Relaxed structures: K3Ag2AuAs2

Biaxial strain was applied to K3Ag2AuAs2 in the (001) plane. Positive strain is tensile. Indices refer to the conventional cell of the ordered crystal (C2/m). On the hexagonal axes of the simpler crystal in which Ag and Au aren't told apart, (001) is of the type {0001}. The atoms and the rest of the lattice relaxed, so that the only stress is the imposed one.

K3Ag2AuAs2 (C2/m), relaxed in r2SCAN (VASP):
{"group": "C2/m", "cell": {"a": 10.55, "b": 5.935, "c": 7.978, "beta": 118.04}, "sites": [["Ag", "4f", 0.25, 0.25, 0.5], ["As", "4i", 0.2451, 0.5, 0.2359], ["Au", "2c", 0, 0, 0.5], ["K", "2a", 0, 0, 0], ["K", "4i", 0.0891, 0.5, 0.7678]]}

K3Ag2AuAs2 (C2/m), -2.4% biaxial strain in the (001) plane, relaxed in r2SCAN (VASP):
{"group": "C2/m", "cell": {"a": 10.297, "b": 5.793, "c": 8.054, "beta": 117.1}, "sites": [["Ag", "4f", 0.25, 0.25, 0.5], ["As", "4i", 0.2445, 0.5, 0.2339], ["Au", "2c", 0, 0, 0.5], ["K", "2a", 0, 0, 0], ["K", "4i", 0.0897, 0.5, 0.7709]]}

K3Ag2AuAs2 (C2/m), -2.4% biaxial strain in the (001) plane, relaxed in PBEsol (VASP):
{"group": "C2/m", "cell": {"a": 10.163, "b": 5.754, "c": 7.949, "beta": 116.74}, "sites": [["Ag", "4f", 0.25, 0.25, 0.5], ["As", "4i", 0.2438, 0.5, 0.2322], ["Au", "2c", 0, 0, 0.5], ["K", "2a", 0, 0, 0], ["K", "4i", 0.0896, 0.5, 0.7696]]}

K3Ag2AuAs2 (C2/m), -1.2% biaxial strain in the (001) plane, relaxed in r2SCAN (VASP):
{"group": "C2/m", "cell": {"a": 10.424, "b": 5.864, "c": 8.015, "beta": 117.57}, "sites": [["Ag", "4f", 0.25, 0.25, 0.5], ["As", "4i", 0.2448, 0.5, 0.2348], ["Au", "2c", 0, 0, 0.5], ["K", "2a", 0, 0, 0], ["K", "4i", 0.0894, 0.5, 0.7693]]}

K3Ag2AuAs2 (C2/m), -1.2% biaxial strain in the (001) plane, relaxed in PBEsol (VASP):
{"group": "C2/m", "cell": {"a": 10.288, "b": 5.824, "c": 7.911, "beta": 117.21}, "sites": [["Ag", "4f", 0.25, 0.25, 0.5], ["As", "4i", 0.244, 0.5, 0.2332], ["Au", "2c", 0, 0, 0.5], ["K", "2a", 0, 0, 0], ["K", "4i", 0.0893, 0.5, 0.768]]}

K3Ag2AuAs2 (C2/m), +1.2% biaxial strain in the (001) plane, relaxed in r2SCAN (VASP):
{"group": "C2/m", "cell": {"a": 10.677, "b": 6.006, "c": 7.944, "beta": 118.52}, "sites": [["Ag", "4f", 0.25, 0.25, 0.5], ["As", "4i", 0.2455, 0.5, 0.2372], ["Au", "2c", 0, 0, 0.5], ["K", "2a", 0, 0, 0], ["K", "4i", 0.0889, 0.5, 0.7664]]}

K3Ag2AuAs2 (C2/m), +1.2% biaxial strain in the (001) plane, relaxed in PBEsol (VASP):
{"group": "C2/m", "cell": {"a": 10.538, "b": 5.966, "c": 7.844, "beta": 118.16}, "sites": [["Ag", "4f", 0.25, 0.25, 0.5], ["As", "4i", 0.2447, 0.5, 0.2356], ["Au", "2c", 0, 0, 0.5], ["K", "2a", 0, 0, 0], ["K", "4i", 0.0887, 0.5, 0.7654]]}

K3Ag2AuAs2 (C2/m), +2.4% biaxial strain in the (001) plane, relaxed in r2SCAN (VASP):
{"group": "C2/m", "cell": {"a": 10.804, "b": 6.078, "c": 7.911, "beta": 118.98}, "sites": [["Ag", "4f", 0.25, 0.25, 0.5], ["As", "4i", 0.246, 0.5, 0.2386], ["Au", "2c", 0, 0, 0.5], ["K", "2a", 0, 0, 0], ["K", "4i", 0.0887, 0.5, 0.7652]]}

K3Ag2AuAs2 (C2/m), +2.4% biaxial strain in the (001) plane, relaxed in PBEsol (VASP):
{"group": "C2/m", "cell": {"a": 10.662, "b": 6.037, "c": 7.815, "beta": 118.63}, "sites": [["Ag", "4f", 0.25, 0.25, 0.5], ["As", "4i", 0.2452, 0.5, 0.237], ["Au", "2c", 0, 0, 0.5], ["K", "2a", 0, 0, 0], ["K", "4i", 0.0885, 0.5, 0.7644]]}

K3Ag2AuAs2 (C2/m), +2.4% biaxial strain in the (001) plane, other dimensions held, relaxed in r2SCAN (VASP):
{"group": "C2/m", "cell": {"a": 10.804, "b": 6.078, "c": 8.02, "beta": 118.61}, "sites": [["Ag", "4f", 0.25, 0.25, 0.5], ["As", "4i", 0.2472, 0.5, 0.2416], ["Au", "2c", 0, 0, 0.5], ["K", "2a", 0, 0, 0], ["K", "4i", 0.089, 0.5, 0.7669]]}

K3Ag2AuAs2 (C2/m), +2.4% biaxial strain in the (001) plane, other dimensions held, relaxed in PBEsol (VASP):
{"group": "C2/m", "cell": {"a": 10.662, "b": 6.037, "c": 7.918, "beta": 118.25}, "sites": [["Ag", "4f", 0.25, 0.25, 0.5], ["As", "4i", 0.2464, 0.5, 0.2401], ["Au", "2c", 0, 0, 0.5], ["K", "2a", 0, 0, 0], ["K", "4i", 0.0888, 0.5, 0.7658]]}
